Relaxed surfaces of Ti6ON5 (C2/m)

Miller indices refer to the conventional cell with roughly a = 5.2 Å, b = 9.1 Å, c = 5.2 Å, beta = 109.5°. A slab's termination, or an adsorbate's site, needn't be the most stable one. Unless it was free, the lattice is the bulk crystal's, which may come from another functional.

A (131) slab (25 N, 5 O and 30 Ti atoms), relaxed in r2SCAN:
60
Lattice="6.71 0 0 -2.6768 8.0485 0 0 0 23.3576" pbc="T T F"
N 4.015 1.328 7.334
N 2.677 5.37 7.349
N 1.332 2.682 7.392
N -1.323 4.031 7.372
O 0.007 6.691 7.412
N -2.671 8.046 7.37
Ti 1.962 0.772 7.563
Ti 5.989 2.014 7.555
Ti 3.41 3.324 7.554
Ti 0.72 4.587 7.563
Ti 4.612 5.981 7.553
Ti 2.096 7.45 7.557
N 1.983 0.676 9.533
Ti 3.978 1.301 9.526
Ti 2.674 5.38 9.487
O -0.661 2.013 9.576
Ti 1.432 2.727 9.565
N 3.385 3.354 9.575
Ti 5.33 4.12 9.556
N 0.666 4.677 9.561
N -2.004 6.033 9.585
Ti 0.029 6.697 9.571
N 2.031 7.386 9.56
Ti 4.06 7.934 9.551
Ti 1.999 0.679 11.541
N 4.036 1.34 11.679
N 1.362 2.682 11.686
Ti 3.416 3.255 11.699
N 5.368 4.016 11.677
Ti 0.61 4.655 11.659
O 2.698 5.365 11.679
Ti -1.924 6.074 11.699
N 0.028 6.713 11.68
Ti 1.98 7.474 11.659
N -2.676 8.047 11.672
Ti -0.637 2.002 11.817
O 2.024 0.668 13.781
Ti 4.094 1.38 13.831
N -0.62 2.005 13.824
Ti 1.336 2.795 13.806
N 3.365 3.343 13.797
Ti 5.366 4.032 13.787
N 0.69 4.696 13.772
N -1.98 6.053 13.797
Ti 0.066 6.609 13.802
N 2.011 7.375 13.782
Ti 3.963 8.002 13.793
Ti 2.722 5.349 13.87
Ti 2.084 0.667 15.803
Ti -0.6 1.908 15.794
Ti 3.3 3.279 15.801
Ti 0.784 4.749 15.805
Ti -2.034 6.143 15.794
Ti 1.986 7.405 15.803
O -1.322 4.038 15.945
N 4.058 1.353 16.024
N 1.357 2.683 15.987
N 2.719 5.359 16.008
N 0.009 6.698 15.985
N -2.646 8.048 15.966

A (131) slab with H added as an adsorbate (1 H, 25 N, 5 O and 30 Ti atoms), relaxed in r2SCAN with the first 36 atoms held:
61
Lattice="6.71 0 0 -2.6768 8.0485 0 0 0 23.3576" pbc="T T F"
N 4.015 1.328 6.084
N 1.332 2.682 6.142
N -1.323 4.031 6.122
N 2.677 5.37 6.099
N -2.671 8.046 6.12
O 0.007 6.691 6.162
Ti 1.962 0.772 6.313
Ti 5.989 2.014 6.305
Ti 3.41 3.324 6.304
Ti 0.72 4.587 6.313
Ti 4.612 5.981 6.303
Ti 2.096 7.45 6.307
Ti 2.674 5.38 8.237
N 1.983 0.676 8.283
Ti 3.978 1.301 8.276
O -0.661 2.013 8.326
Ti 1.432 2.727 8.315
N 3.385 3.354 8.325
Ti 5.33 4.12 8.306
N 0.666 4.677 8.311
N -2.004 6.033 8.335
Ti 0.029 6.697 8.321
N 2.031 7.386 8.31
Ti 4.06 7.934 8.301
Ti 1.999 0.679 10.291
N 4.036 1.34 10.429
N 1.362 2.682 10.436
Ti 3.416 3.255 10.449
N 5.368 4.016 10.427
Ti 0.61 4.655 10.409
O 2.698 5.365 10.429
Ti -1.924 6.074 10.449
N 0.028 6.713 10.43
Ti 1.98 7.474 10.409
N -2.676 8.047 10.422
Ti -0.637 2.002 10.567
O 2.024 0.669 12.486
Ti -1.325 4.019 12.526
N 0.686 4.697 12.525
Ti 0.059 6.636 12.542
N 2.021 7.377 12.537
Ti 3.979 8.029 12.535
Ti 4.096 1.371 12.565
N -0.631 2.007 12.574
Ti 1.324 2.761 12.554
N 3.362 3.341 12.556
Ti 2.705 5.352 12.62
N -1.983 6.05 12.55
Ti -0.589 1.91 14.545
Ti 0.783 4.752 14.549
Ti -2.04 6.14 14.545
Ti 3.289 3.301 14.553
Ti 1.988 7.383 14.556
N 4.042 1.347 14.72
N 1.363 2.677 14.709
O -1.325 4.031 14.681
N 0.004 6.703 14.71
N -2.643 8.047 14.684
N 2.721 5.361 14.762
Ti 2.085 0.655 14.883
H 2.052 0.657 16.609

A (10-1) slab (25 N, 5 O and 30 Ti atoms), relaxed in r2SCAN:
60
Lattice="6.0001 0 0 0 9.0089 0 0 0 23.4015" pbc="T T F"
N 1.509 1.514 7.39
N 4.493 1.5 7.387
O 1.507 4.504 7.437
N 4.498 4.504 7.372
N 1.509 7.495 7.39
N 4.493 7.509 7.387
Ti 0.002 0 7.588
Ti 3.002 0 7.573
Ti 3.053 2.928 7.59
Ti 5.945 2.937 7.584
Ti 3.053 6.081 7.59
Ti 5.945 6.072 7.584
Ti 4.516 4.504 9.497
N 0.003 0 9.561
O 3 0 9.598
Ti 1.458 1.57 9.563
Ti 4.546 1.568 9.575
N 0.001 3.029 9.605
N 3.004 3.002 9.588
Ti 1.487 4.504 9.633
N 0.001 5.98 9.605
N 3.004 6.007 9.588
Ti 1.458 7.439 9.563
Ti 4.546 7.441 9.575
Ti 0.007 0 11.562
N 1.504 1.472 11.701
N 4.504 1.483 11.701
Ti 0.049 2.938 11.707
Ti 2.959 2.938 11.694
N 1.504 4.504 11.701
O 4.504 4.504 11.701
Ti 0.049 6.071 11.707
Ti 2.959 6.071 11.694
N 1.504 7.537 11.701
N 4.504 7.526 11.701
Ti 3.001 0 11.84
O 0.009 0 13.804
N 3.005 0 13.841
Ti 1.55 1.57 13.838
Ti 4.462 1.568 13.826
N 0.004 3.002 13.814
N 3.007 3.029 13.796
Ti 1.521 4.504 13.768
N 0.004 6.007 13.814
N 3.007 5.98 13.796
Ti 1.55 7.439 13.838
Ti 4.462 7.441 13.826
Ti 4.492 4.504 13.905
Ti 0.006 0 15.828
Ti 3.007 0 15.813
Ti 3.063 2.937 15.817
Ti 5.956 2.928 15.811
Ti 3.063 6.072 15.817
Ti 5.956 6.081 15.811
N 1.5 1.514 16.012
N 4.515 1.5 16.014
O 1.501 4.504 15.964
N 4.511 4.504 16.03
N 1.5 7.495 16.012
N 4.515 7.509 16.014
